Relaxed structures from a DFT study of the reaction SiH2* → SiH* + H* (decomposition of an adsorbed fragment; the group's H moves to a surface Si atom that is two bonds from its site) bridging the two atoms of one dimer (Si and Si) on otherwise clean Si(001)-2×1, strained by −1.5% in its plane

They can include metastable forms and reference structures, such as a clean host or a free molecule. Learned potentials proposed many of the starting structures, and made any amorphous part.

A slab (H34Si113), relaxed in r2SCAN+rVV10 with the first 64 atoms held:
147
Lattice="15.1441 0 0 0 15.1441 0 0 0 25" pbc="T T F"
H 1.893 0.771 6
H 5.679 0.771 6
H 9.465 0.771 6
H 13.251 0.771 6
H 1.893 3.015 6
H 5.679 3.015 6
H 9.465 3.015 6
H 13.251 3.015 6
H 1.893 4.557 6
H 5.679 4.557 6
H 9.465 4.557 6
H 13.251 4.557 6
H 1.893 6.801 6
H 5.679 6.801 6
H 9.465 6.801 6
H 13.251 6.801 6
H 1.893 8.343 6
H 5.679 8.343 6
H 9.465 8.343 6
H 13.251 8.343 6
H 1.893 10.587 6
H 5.679 10.587 6
H 9.465 10.587 6
H 13.251 10.587 6
H 1.893 12.129 6
H 5.679 12.129 6
H 9.465 12.129 6
H 13.251 12.129 6
H 1.893 14.373 6
H 5.679 14.373 6
H 9.465 14.373 6
H 13.251 14.373 6
Si 1.893 1.893 6.98
Si 5.679 1.893 6.98
Si 9.465 1.893 6.98
Si 13.251 1.893 6.98
Si 1.893 5.679 6.98
Si 5.679 5.679 6.98
Si 9.465 5.679 6.98
Si 13.251 5.679 6.98
Si 1.893 9.465 6.98
Si 5.679 9.465 6.98
Si 9.465 9.465 6.98
Si 13.251 9.465 6.98
Si 1.893 13.251 6.98
Si 5.679 13.251 6.98
Si 9.465 13.251 6.98
Si 13.251 13.251 6.98
Si 0 1.893 8.354
Si 3.786 1.893 8.354
Si 7.572 1.893 8.354
Si 11.358 1.893 8.354
Si 0 5.679 8.354
Si 3.786 5.679 8.354
Si 7.572 5.679 8.354
Si 11.358 5.679 8.354
Si 0 9.465 8.354
Si 3.786 9.465 8.354
Si 7.572 9.465 8.354
Si 11.358 9.465 8.354
Si 0 13.251 8.354
Si 3.786 13.251 8.354
Si 7.572 13.251 8.354
Si 11.358 13.251 8.354
Si 3.806 0 9.728
Si 7.51 0 9.727
Si 11.375 0 9.727
Si 15.083 0 9.725
Si 3.844 3.784 9.722
Si 7.552 3.783 9.72
Si 11.419 3.785 9.726
Si 15.124 3.786 9.724
Si 3.805 7.572 9.729
Si 7.521 7.572 9.73
Si 11.38 7.572 9.728
Si 15.078 7.572 9.729
Si 3.845 11.36 9.722
Si 7.552 11.361 9.721
Si 11.419 11.359 9.726
Si 15.124 11.359 9.724
Si 1.867 0.001 11.002
Si 9.438 -0.001 11.006
Si 1.918 3.788 11.001
Si 9.485 3.786 10.997
Si 1.865 7.573 11.003
Si 9.447 7.572 11.014
Si 1.918 11.36 11.001
Si 9.486 11.359 10.998
Si 5.654 -0.001 11.2
Si 13.224 0 11.192
Si 5.704 3.776 11.183
Si 13.279 3.787 11.193
Si 5.66 7.572 11.193
Si 13.222 7.571 11.206
Si 5.705 11.367 11.183
Si 13.279 11.356 11.192
Si 1.895 1.895 12.346
Si 9.471 1.895 12.346
Si 1.89 5.679 12.348
Si 9.499 5.67 12.343
Si 1.892 9.468 12.347
Si 9.5 9.474 12.341
Si 1.896 13.252 12.347
Si 9.471 13.249 12.35
Si 5.684 1.894 12.619
Si 13.256 1.892 12.61
Si 5.664 5.667 12.598
Si 13.243 5.669 12.623
Si 5.664 9.477 12.599
Si 13.244 9.473 12.622
Si 5.685 13.249 12.62
Si 13.256 13.251 12.609
Si 7.669 5.683 13.846
Si 7.671 9.465 13.845
Si 0.1 1.781 13.89
Si 7.678 1.772 13.897
Si 3.69 2.006 13.89
Si 11.269 2 13.889
Si 3.686 5.56 13.892
Si 11.245 5.572 13.89
Si 0.094 5.788 13.891
Si 0.094 9.351 13.89
Si 3.686 9.583 13.891
Si 11.245 9.57 13.889
Si 3.692 13.136 13.893
Si 11.271 13.142 13.892
Si 0.099 13.361 13.889
Si 7.678 13.373 13.902
Si 2.798 -0.001 14.626
Si 10.374 -0.001 14.629
Si 0.989 3.785 14.634
Si 2.801 7.571 14.626
Si 0.988 11.355 14.631
Si 8.63 3.738 14.651
Si 8.631 11.408 14.656
Si 8.303 7.574 15.036
Si 10.752 7.571 14.994
Si 8.161 0.002 15.397
Si 3.205 3.782 15.394
Si 10.836 3.779 15.398
Si 0.588 7.57 15.385
Si 3.204 11.359 15.395
Si 10.84 11.361 15.398
Si 0.585 15.142 15.387
Si 9.562 7.569 16.985
H 9.522 6.329 17.797
H 9.523 8.801 17.809

A slab (H36Si113), relaxed in r2SCAN+rVV10 with the first 64 atoms held:
149
Lattice="15.1441 0 0 0 15.1441 0 0 0 25" pbc="T T F"
H 1.893 0.771 6
H 5.679 0.771 6
H 9.465 0.771 6
H 13.251 0.771 6
H 1.893 3.015 6
H 5.679 3.015 6
H 9.465 3.015 6
H 13.251 3.015 6
H 1.893 4.557 6
H 5.679 4.557 6
H 9.465 4.557 6
H 13.251 4.557 6
H 1.893 6.801 6
H 5.679 6.801 6
H 9.465 6.801 6
H 13.251 6.801 6
H 1.893 8.343 6
H 5.679 8.343 6
H 9.465 8.343 6
H 13.251 8.343 6
H 1.893 10.587 6
H 5.679 10.587 6
H 9.465 10.587 6
H 13.251 10.587 6
H 1.893 12.129 6
H 5.679 12.129 6
H 9.465 12.129 6
H 13.251 12.129 6
H 1.893 14.373 6
H 5.679 14.373 6
H 9.465 14.373 6
H 13.251 14.373 6
Si 1.893 1.893 6.98
Si 5.679 1.893 6.98
Si 9.465 1.893 6.98
Si 13.251 1.893 6.98
Si 1.893 5.679 6.98
Si 5.679 5.679 6.98
Si 9.465 5.679 6.98
Si 13.251 5.679 6.98
Si 1.893 9.465 6.98
Si 5.679 9.465 6.98
Si 9.465 9.465 6.98
Si 13.251 9.465 6.98
Si 1.893 13.251 6.98
Si 5.679 13.251 6.98
Si 9.465 13.251 6.98
Si 13.251 13.251 6.98
Si 0 1.893 8.354
Si 3.786 1.893 8.354
Si 7.572 1.893 8.354
Si 11.358 1.893 8.354
Si 0 5.679 8.354
Si 3.786 5.679 8.354
Si 7.572 5.679 8.354
Si 11.358 5.679 8.354
Si 0 9.465 8.354
Si 3.786 9.465 8.354
Si 7.572 9.465 8.354
Si 11.358 9.465 8.354
Si 0 13.251 8.354
Si 3.786 13.251 8.354
Si 7.572 13.251 8.354
Si 11.358 13.251 8.354
Si 3.81 0 9.728
Si 7.517 0 9.732
Si 3.844 3.784 9.722
Si 7.542 3.785 9.717
Si 11.414 3.786 9.721
Si 15.125 3.786 9.724
Si 3.809 7.572 9.729
Si 7.527 7.571 9.735
Si 11.377 7.572 9.729
Si 15.082 7.573 9.727
Si 3.843 11.36 9.721
Si 7.553 11.362 9.721
Si 11.418 11.359 9.726
Si 15.122 11.359 9.726
Si 11.373 15.143 9.727
Si 15.087 15.142 9.721
Si 1.87 0 11
Si 9.444 0.006 11.021
Si 1.918 3.787 11.002
Si 9.479 3.792 10.984
Si 1.868 7.573 11.001
Si 9.452 7.563 11.029
Si 1.917 11.359 11.001
Si 9.486 11.36 11
Si 5.657 0.002 11.2
Si 5.698 3.778 11.188
Si 13.274 3.787 11.186
Si 5.662 7.57 11.195
Si 13.225 7.578 11.197
Si 5.702 11.368 11.182
Si 13.276 11.356 11.196
Si 13.228 15.135 11.183
Si 1.895 1.892 12.346
Si 9.432 1.914 12.335
Si 1.893 5.68 12.347
Si 1.891 9.466 12.347
Si 9.497 9.475 12.344
Si 1.894 13.252 12.345
Si 9.466 5.657 12.351
Si 9.47 13.247 12.362
Si 5.687 1.893 12.622
Si 13.268 1.885 12.59
Si 5.671 5.67 12.606
Si 13.256 5.675 12.607
Si 5.661 9.479 12.595
Si 13.24 9.472 12.626
Si 5.681 13.249 12.618
Si 13.252 13.251 12.614
Si 11.263 1.918 13.829
Si 7.664 9.468 13.844
Si 0.099 1.774 13.888
Si 7.688 1.832 13.888
Si 3.691 2.005 13.887
Si 3.688 5.564 13.889
Si 7.677 5.64 13.853
Si 11.253 5.638 13.859
Si 0.096 5.793 13.888
Si 0.093 9.352 13.889
Si 3.685 9.583 13.891
Si 11.24 9.569 13.894
Si 3.689 13.14 13.891
Si 11.272 13.125 13.911
Si 0.099 13.361 13.889
Si 7.668 13.366 13.909
Si 2.796 0.002 14.629
Si 0.984 3.785 14.626
Si 2.8 7.572 14.628
Si 0.989 11.355 14.631
Si 10.322 15.103 14.629
Si 8.627 11.405 14.662
Si 8.264 7.564 15.024
Si 10.713 7.589 15.008
Si 8.236 3.752 15.113
Si 10.634 3.766 15.124
Si 8.12 0.024 15.37
Si 3.197 3.784 15.385
Si 0.583 7.573 15.388
Si 10.836 11.348 15.413
Si 3.204 11.361 15.393
Si 0.581 15.14 15.391
H 11.217 3.74 16.497
H 7.692 3.772 16.502
Si 9.503 7.578 16.985
H 9.485 6.341 17.804
H 9.479 8.816 17.803

A slab (H34Si113), relaxed in r2SCAN+rVV10 with the first 64 atoms held:
147
Lattice="15.1441 0 0 0 15.1441 0 0 0 25" pbc="T T F"
H 1.893 0.771 6
H 5.679 0.771 6
H 9.465 0.771 6
H 13.251 0.771 6
H 1.893 3.015 6
H 5.679 3.015 6
H 9.465 3.015 6
H 13.251 3.015 6
H 1.893 4.557 6
H 5.679 4.557 6
H 9.465 4.557 6
H 13.251 4.557 6
H 1.893 6.801 6
H 5.679 6.801 6
H 9.465 6.801 6
H 13.251 6.801 6
H 1.893 8.343 6
H 5.679 8.343 6
H 9.465 8.343 6
H 13.251 8.343 6
H 1.893 10.587 6
H 5.679 10.587 6
H 9.465 10.587 6
H 13.251 10.587 6
H 1.893 12.129 6
H 5.679 12.129 6
H 9.465 12.129 6
H 13.251 12.129 6
H 1.893 14.373 6
H 5.679 14.373 6
H 9.465 14.373 6
H 13.251 14.373 6
Si 1.893 1.893 6.98
Si 5.679 1.893 6.98
Si 9.465 1.893 6.98
Si 13.251 1.893 6.98
Si 1.893 5.679 6.98
Si 5.679 5.679 6.98
Si 9.465 5.679 6.98
Si 13.251 5.679 6.98
Si 1.893 9.465 6.98
Si 5.679 9.465 6.98
Si 9.465 9.465 6.98
Si 13.251 9.465 6.98
Si 1.893 13.251 6.98
Si 5.679 13.251 6.98
Si 9.465 13.251 6.98
Si 13.251 13.251 6.98
Si 0 1.893 8.354
Si 3.786 1.893 8.354
Si 7.572 1.893 8.354
Si 11.358 1.893 8.354
Si 0 5.679 8.354
Si 3.786 5.679 8.354
Si 7.572 5.679 8.354
Si 11.358 5.679 8.354
Si 0 9.465 8.354
Si 3.786 9.465 8.354
Si 7.572 9.465 8.354
Si 11.358 9.465 8.354
Si 0 13.251 8.354
Si 3.786 13.251 8.354
Si 7.572 13.251 8.354
Si 11.358 13.251 8.354
Si 3.81 0 9.728
Si 7.517 0.001 9.731
Si 11.375 -0.001 9.725
Si 3.842 3.784 9.721
Si 7.544 3.786 9.72
Si 11.407 3.787 9.728
Si 15.123 3.785 9.724
Si 3.806 7.573 9.724
Si 7.526 7.571 9.733
Si 11.378 7.573 9.727
Si 15.084 7.574 9.723
Si 3.843 11.362 9.719
Si 7.561 11.358 9.73
Si 11.413 11.356 9.732
Si 15.124 11.36 9.725
Si 15.088 15.142 9.72
Si 1.87 0 11
Si 9.445 0.003 11.016
Si 1.916 3.785 11
Si 9.472 3.791 11.002
Si 1.867 7.573 11
Si 9.453 7.564 11.025
Si 9.49 11.344 11.029
Si 1.918 11.36 11
Si 5.656 0.004 11.199
Si 5.696 3.778 11.185
Si 13.273 3.786 11.185
Si 5.657 7.573 11.186
Si 13.229 7.58 11.189
Si 5.701 11.374 11.176
Si 13.279 11.361 11.193
Si 13.23 15.136 11.18
Si 1.894 1.892 12.346
Si 9.433 1.907 12.346
Si 1.89 5.679 12.344
Si 1.891 9.467 12.344
Si 1.895 13.252 12.346
Si 9.465 5.668 12.36
Si 9.495 9.442 12.385
Si 9.468 13.25 12.362
Si 5.684 1.894 12.621
Si 13.27 1.882 12.589
Si 5.662 5.675 12.592
Si 13.26 5.681 12.597
Si 5.651 9.483 12.581
Si 13.25 9.474 12.614
Si 5.682 13.252 12.616
Si 13.253 13.254 12.613
Si 11.269 1.919 13.833
Si 0.099 1.775 13.889
Si 7.678 1.824 13.895
Si 3.69 2.01 13.887
Si 3.685 5.566 13.884
Si 7.652 5.672 13.851
Si 11.266 5.657 13.854
Si 0.095 5.794 13.885
Si 0.096 9.354 13.885
Si 7.63 9.459 13.854
Si 11.275 9.549 13.91
Si 3.684 9.587 13.888
Si 3.69 13.142 13.89
Si 11.272 13.131 13.906
Si 0.099 13.364 13.889
Si 7.667 13.367 13.907
Si 2.799 0.005 14.629
Si 0.983 3.786 14.624
Si 2.801 7.575 14.623
Si 0.99 11.358 14.628
Si 10.322 15.106 14.634
Si 8.608 11.397 14.656
Si 8.261 3.768 15.044
Si 10.645 3.78 15.111
Si 8.207 7.566 15.074
Si 10.75 7.582 15.052
Si 8.118 0.018 15.378
Si 3.197 3.788 15.385
Si 0.586 7.574 15.382
Si 10.818 11.347 15.388
Si 3.204 11.364 15.391
Si 0.584 15.142 15.391
H 11.217 3.754 16.486
Si 9.491 7.562 17.008
H 9.486 9.069 17.188

A slab (H34Si113), relaxed in r2SCAN+rVV10 with the first 64 atoms held:
147
Lattice="15.1441 0 0 0 15.1441 0 0 0 25" pbc="T T F"
H 1.893 0.771 6
H 5.679 0.771 6
H 9.465 0.771 6
H 13.251 0.771 6
H 1.893 3.015 6
H 5.679 3.015 6
H 9.465 3.015 6
H 13.251 3.015 6
H 1.893 4.557 6
H 5.679 4.557 6
H 9.465 4.557 6
H 13.251 4.557 6
H 1.893 6.801 6
H 5.679 6.801 6
H 9.465 6.801 6
H 13.251 6.801 6
H 1.893 8.343 6
H 5.679 8.343 6
H 9.465 8.343 6
H 13.251 8.343 6
H 1.893 10.587 6
H 5.679 10.587 6
H 9.465 10.587 6
H 13.251 10.587 6
H 1.893 12.129 6
H 5.679 12.129 6
H 9.465 12.129 6
H 13.251 12.129 6
H 1.893 14.373 6
H 5.679 14.373 6
H 9.465 14.373 6
H 13.251 14.373 6
Si 1.893 1.893 6.98
Si 5.679 1.893 6.98
Si 9.465 1.893 6.98
Si 13.251 1.893 6.98
Si 1.893 5.679 6.98
Si 5.679 5.679 6.98
Si 9.465 5.679 6.98
Si 13.251 5.679 6.98
Si 1.893 9.465 6.98
Si 5.679 9.465 6.98
Si 9.465 9.465 6.98
Si 13.251 9.465 6.98
Si 1.893 13.251 6.98
Si 5.679 13.251 6.98
Si 9.465 13.251 6.98
Si 13.251 13.251 6.98
Si 0 1.893 8.354
Si 3.786 1.893 8.354
Si 7.572 1.893 8.354
Si 11.358 1.893 8.354
Si 0 5.679 8.354
Si 3.786 5.679 8.354
Si 7.572 5.679 8.354
Si 11.358 5.679 8.354
Si 0 9.465 8.354
Si 3.786 9.465 8.354
Si 7.572 9.465 8.354
Si 11.358 9.465 8.354
Si 0 13.251 8.354
Si 3.786 13.251 8.354
Si 7.572 13.251 8.354
Si 11.358 13.251 8.354
Si 7.54 0.01 9.75
Si 11.379 0.006 9.737
Si 15.072 0.009 9.739
Si 3.84 3.78 9.717
Si 7.538 3.771 9.708
Si 11.428 3.777 9.708
Si 15.136 3.776 9.714
Si 3.796 7.58 9.721
Si 7.499 7.585 9.714
Si 11.371 7.582 9.723
Si 15.082 7.579 9.719
Si 3.863 11.35 9.737
Si 7.559 11.352 9.737
Si 11.404 11.351 9.743
Si 15.13 11.362 9.725
Si 3.806 15.14 9.723
Si 9.487 3.732 10.947
Si 1.918 3.785 11.003
Si 1.862 7.573 11.002
Si 9.423 7.62 10.985
Si 9.477 11.331 11.049
Si 1.926 11.36 11.003
Si 1.867 15.141 11.001
Si 9.474 0.036 11.063
Si 13.209 0.031 11.228
Si 5.691 3.765 11.176
Si 13.29 3.761 11.165
Si 5.642 7.589 11.18
Si 13.228 7.596 11.18
Si 5.727 11.328 11.224
Si 13.282 11.379 11.189
Si 5.655 15.124 11.187
Si 9.405 5.659 12.166
Si 1.887 1.89 12.344
Si 1.879 5.68 12.347
Si 1.907 9.466 12.345
Si 9.486 1.944 12.44
Si 9.477 9.442 12.449
Si 1.899 13.252 12.352
Si 9.478 13.252 12.35
Si 5.624 5.684 12.545
Si 13.291 5.66 12.525
Si 5.669 1.867 12.598
Si 13.269 9.495 12.611
Si 5.69 13.233 12.619
Si 13.254 13.27 12.622
Si 13.217 1.936 12.68
Si 5.719 9.429 12.678
Si 11.217 5.691 13.575
Si 7.652 5.632 13.682
Si 0.097 1.785 13.894
Si 7.652 1.778 13.876
Si 3.686 2 13.88
Si 3.679 5.569 13.881
Si 0.078 5.789 13.887
Si 0.109 9.36 13.884
Si 3.696 9.569 13.9
Si 11.3 9.638 13.917
Si 3.698 13.138 13.895
Si 11.259 13.203 13.892
Si 7.69 13.301 13.884
Si 0.102 13.368 13.896
Si 11.258 2.099 14.088
Si 7.697 9.304 14.065
Si 0.992 3.791 14.624
Si 2.786 7.569 14.631
Si 0.998 11.363 14.634
Si 2.802 15.142 14.634
Si 10.329 0.049 14.677
Si 8.626 11.328 14.695
Si 10.851 7.557 14.863
Si 8.079 3.768 14.982
Si 8.473 7.287 15.102
Si 10.414 4.159 15.158
Si 8.116 15.117 15.347
Si 0.584 0.004 15.396
Si 3.206 3.786 15.376
Si 0.566 7.573 15.383
Si 3.209 11.357 15.389
Si 10.838 11.42 15.406
H 7.495 3.913 16.35
Si 10.101 6.199 16.588
H 10.09 6.335 18.077

A slab (H34Si113), relaxed in r2SCAN+rVV10 with the first 64 atoms held:
147
Lattice="15.1441 0 0 0 15.1441 0 0 0 25" pbc="T T F"
H 1.893 0.771 6
H 5.679 0.771 6
H 9.465 0.771 6
H 13.251 0.771 6
H 1.893 3.015 6
H 5.679 3.015 6
H 9.465 3.015 6
H 13.251 3.015 6
H 1.893 4.557 6
H 5.679 4.557 6
H 9.465 4.557 6
H 13.251 4.557 6
H 1.893 6.801 6
H 5.679 6.801 6
H 9.465 6.801 6
H 13.251 6.801 6
H 1.893 8.343 6
H 5.679 8.343 6
H 9.465 8.343 6
H 13.251 8.343 6
H 1.893 10.587 6
H 5.679 10.587 6
H 9.465 10.587 6
H 13.251 10.587 6
H 1.893 12.129 6
H 5.679 12.129 6
H 9.465 12.129 6
H 13.251 12.129 6
H 1.893 14.373 6
H 5.679 14.373 6
H 9.465 14.373 6
H 13.251 14.373 6
Si 1.893 1.893 6.98
Si 5.679 1.893 6.98
Si 9.465 1.893 6.98
Si 13.251 1.893 6.98
Si 1.893 5.679 6.98
Si 5.679 5.679 6.98
Si 9.465 5.679 6.98
Si 13.251 5.679 6.98
Si 1.893 9.465 6.98
Si 5.679 9.465 6.98
Si 9.465 9.465 6.98
Si 13.251 9.465 6.98
Si 1.893 13.251 6.98
Si 5.679 13.251 6.98
Si 9.465 13.251 6.98
Si 13.251 13.251 6.98
Si 0 1.893 8.354
Si 3.786 1.893 8.354
Si 7.572 1.893 8.354
Si 11.358 1.893 8.354
Si 0 5.679 8.354
Si 3.786 5.679 8.354
Si 7.572 5.679 8.354
Si 11.358 5.679 8.354
Si 0 9.465 8.354
Si 3.786 9.465 8.354
Si 7.572 9.465 8.354
Si 11.358 9.465 8.354
Si 0 13.251 8.354
Si 3.786 13.251 8.354
Si 7.572 13.251 8.354
Si 11.358 13.251 8.354
Si 3.811 0.001 9.726
Si 7.519 -0.001 9.73
Si 11.38 -0.001 9.725
Si 15.092 0.004 9.717
Si 3.844 3.784 9.721
Si 7.559 3.785 9.725
Si 11.42 3.787 9.727
Si 15.122 3.786 9.728
Si 3.801 7.57 9.723
Si 7.528 7.575 9.738
Si 11.369 7.574 9.736
Si 15.08 7.569 9.723
Si 3.839 11.36 9.719
Si 7.544 11.359 9.717
Si 11.408 11.356 9.728
Si 15.123 11.358 9.721
Si 1.873 0.002 11
Si 9.448 0.002 11.015
Si 1.919 3.787 11.001
Si 9.493 3.802 11.007
Si 1.863 7.569 11.001
Si 9.444 7.579 11.05
Si 9.471 11.344 10.999
Si 1.915 11.358 10.999
Si 5.658 0.001 11.196
Si 13.237 0.016 11.176
Si 5.704 3.775 11.18
Si 13.277 3.794 11.2
Si 5.652 7.559 11.182
Si 13.227 7.56 11.192
Si 5.696 11.364 11.177
Si 13.275 11.355 11.184
Si 1.898 1.894 12.346
Si 1.888 9.464 12.342
Si 9.456 13.229 12.338
Si 1.9 13.252 12.343
Si 9.478 1.901 12.354
Si 1.887 5.678 12.35
Si 9.496 5.681 12.383
Si 9.475 9.494 12.396
Si 5.686 1.894 12.617
Si 13.256 1.896 12.614
Si 5.664 5.661 12.596
Si 13.229 5.676 12.634
Si 5.643 9.463 12.574
Si 13.265 9.461 12.598
Si 5.677 13.249 12.609
Si 13.291 13.266 12.574
Si 11.301 13.231 13.821
Si 0.103 1.781 13.888
Si 7.681 1.786 13.893
Si 3.694 2.008 13.89
Si 11.277 2.035 13.91
Si 3.686 5.56 13.889
Si 11.244 5.617 13.934
Si 7.649 5.691 13.872
Si 0.088 5.791 13.89
Si 0.097 9.346 13.888
Si 7.605 9.383 13.864
Si 11.29 9.447 13.879
Si 3.679 9.577 13.882
Si 3.691 13.136 13.888
Si 7.67 13.336 13.881
Si 0.109 13.369 13.887
Si 2.804 0.001 14.627
Si 10.347 0.045 14.618
Si 0.989 3.789 14.63
Si 2.798 7.567 14.627
Si 0.988 11.354 14.622
Si 8.621 3.757 14.664
Si 8.368 11.332 14.805
Si 8.194 7.561 15.142
Si 10.735 7.565 15.13
Si 10.719 11.356 15.092
Si 0.591 0.003 15.39
Si 3.204 3.784 15.392
Si 10.83 3.806 15.423
Si 0.584 7.568 15.389
Si 3.203 11.356 15.386
Si 8.141 15.131 15.368
H 11.168 11.428 16.508
Si 9.479 7.867 17.078
H 9.487 6.385 17.42

A slab (H34Si113), relaxed in r2SCAN+rVV10 with the first 64 atoms held:
147
Lattice="15.1441 0 0 0 15.1441 0 0 0 25" pbc="T T F"
H 1.893 0.771 6
H 5.679 0.771 6
H 9.465 0.771 6
H 13.251 0.771 6
H 1.893 3.015 6
H 5.679 3.015 6
H 9.465 3.015 6
H 13.251 3.015 6
H 1.893 4.557 6
H 5.679 4.557 6
H 9.465 4.557 6
H 13.251 4.557 6
H 1.893 6.801 6
H 5.679 6.801 6
H 9.465 6.801 6
H 13.251 6.801 6
H 1.893 8.343 6
H 5.679 8.343 6
H 9.465 8.343 6
H 13.251 8.343 6
H 1.893 10.587 6
H 5.679 10.587 6
H 9.465 10.587 6
H 13.251 10.587 6
H 1.893 12.129 6
H 5.679 12.129 6
H 9.465 12.129 6
H 13.251 12.129 6
H 1.893 14.373 6
H 5.679 14.373 6
H 9.465 14.373 6
H 13.251 14.373 6
Si 1.893 1.893 6.98
Si 5.679 1.893 6.98
Si 9.465 1.893 6.98
Si 13.251 1.893 6.98
Si 1.893 5.679 6.98
Si 5.679 5.679 6.98
Si 9.465 5.679 6.98
Si 13.251 5.679 6.98
Si 1.893 9.465 6.98
Si 5.679 9.465 6.98
Si 9.465 9.465 6.98
Si 13.251 9.465 6.98
Si 1.893 13.251 6.98
Si 5.679 13.251 6.98
Si 9.465 13.251 6.98
Si 13.251 13.251 6.98
Si 0 1.893 8.354
Si 3.786 1.893 8.354
Si 7.572 1.893 8.354
Si 11.358 1.893 8.354
Si 0 5.679 8.354
Si 3.786 5.679 8.354
Si 7.572 5.679 8.354
Si 11.358 5.679 8.354
Si 0 9.465 8.354
Si 3.786 9.465 8.354
Si 7.572 9.465 8.354
Si 11.358 9.465 8.354
Si 0 13.251 8.354
Si 3.786 13.251 8.354
Si 7.572 13.251 8.354
Si 11.358 13.251 8.354
Si 3.81 0 9.728
Si 7.517 -0.001 9.731
Si 11.376 0.001 9.725
Si 15.088 0.002 9.72
Si 3.842 3.782 9.719
Si 7.561 3.787 9.729
Si 11.413 3.789 9.732
Si 15.123 3.785 9.725
Si 3.806 7.572 9.724
Si 7.527 7.573 9.733
Si 11.378 7.571 9.727
Si 15.084 7.57 9.722
Si 3.842 11.36 9.721
Si 7.544 11.359 9.72
Si 11.407 11.357 9.728
Si 15.124 11.359 9.723
Si 1.87 0 11
Si 1.918 3.785 11
Si 9.49 3.802 11.028
Si 1.867 7.571 11
Si 9.453 7.58 11.026
Si 1.916 11.36 11.001
Si 9.472 11.355 11.002
Si 9.446 15.142 11.016
Si 13.23 0.009 11.18
Si 5.701 3.77 11.177
Si 13.278 3.783 11.193
Si 5.657 7.57 11.186
Si 13.229 7.563 11.189
Si 5.696 11.367 11.185
Si 13.273 11.358 11.185
Si 5.657 15.14 11.2
Si 1.895 1.893 12.345
Si 1.889 5.678 12.344
Si 1.891 9.465 12.344
Si 9.433 13.238 12.347
Si 1.895 13.252 12.347
Si 9.468 1.896 12.361
Si 9.494 5.703 12.389
Si 9.465 9.476 12.36
Si 5.682 1.892 12.617
Si 13.252 1.89 12.614
Si 5.651 5.661 12.581
Si 13.249 5.669 12.614
Si 5.661 9.469 12.591
Si 13.261 9.464 12.595
Si 5.685 13.25 12.622
Si 13.269 13.262 12.588
Si 7.65 9.47 13.85
Si 11.271 13.224 13.835
Si 0.099 1.779 13.889
Si 7.67 1.775 13.905
Si 3.689 2.003 13.889
Si 11.27 2.013 13.906
Si 3.683 5.559 13.887
Si 11.275 5.594 13.914
Si 7.628 5.684 13.859
Si 0.095 5.788 13.886
Si 0.095 9.348 13.885
Si 11.268 9.485 13.852
Si 3.685 9.58 13.885
Si 3.691 13.136 13.889
Si 7.679 13.318 13.897
Si 0.098 13.367 13.888
Si 10.323 0.036 14.635
Si 0.989 3.785 14.629
Si 2.8 7.57 14.623
Si 0.983 11.356 14.623
Si 2.798 15.141 14.629
Si 8.608 3.747 14.657
Si 8.265 11.371 15.042
Si 8.204 7.58 15.076
Si 10.753 7.564 15.054
Si 10.648 11.361 15.111
Si 0.583 0 15.39
Si 3.204 3.782 15.391
Si 10.817 3.796 15.394
Si 0.585 7.569 15.383
Si 3.197 11.357 15.386
Si 8.119 15.125 15.379
H 11.218 11.387 16.486
Si 9.49 7.611 17.007
H 9.488 6.106 17.193
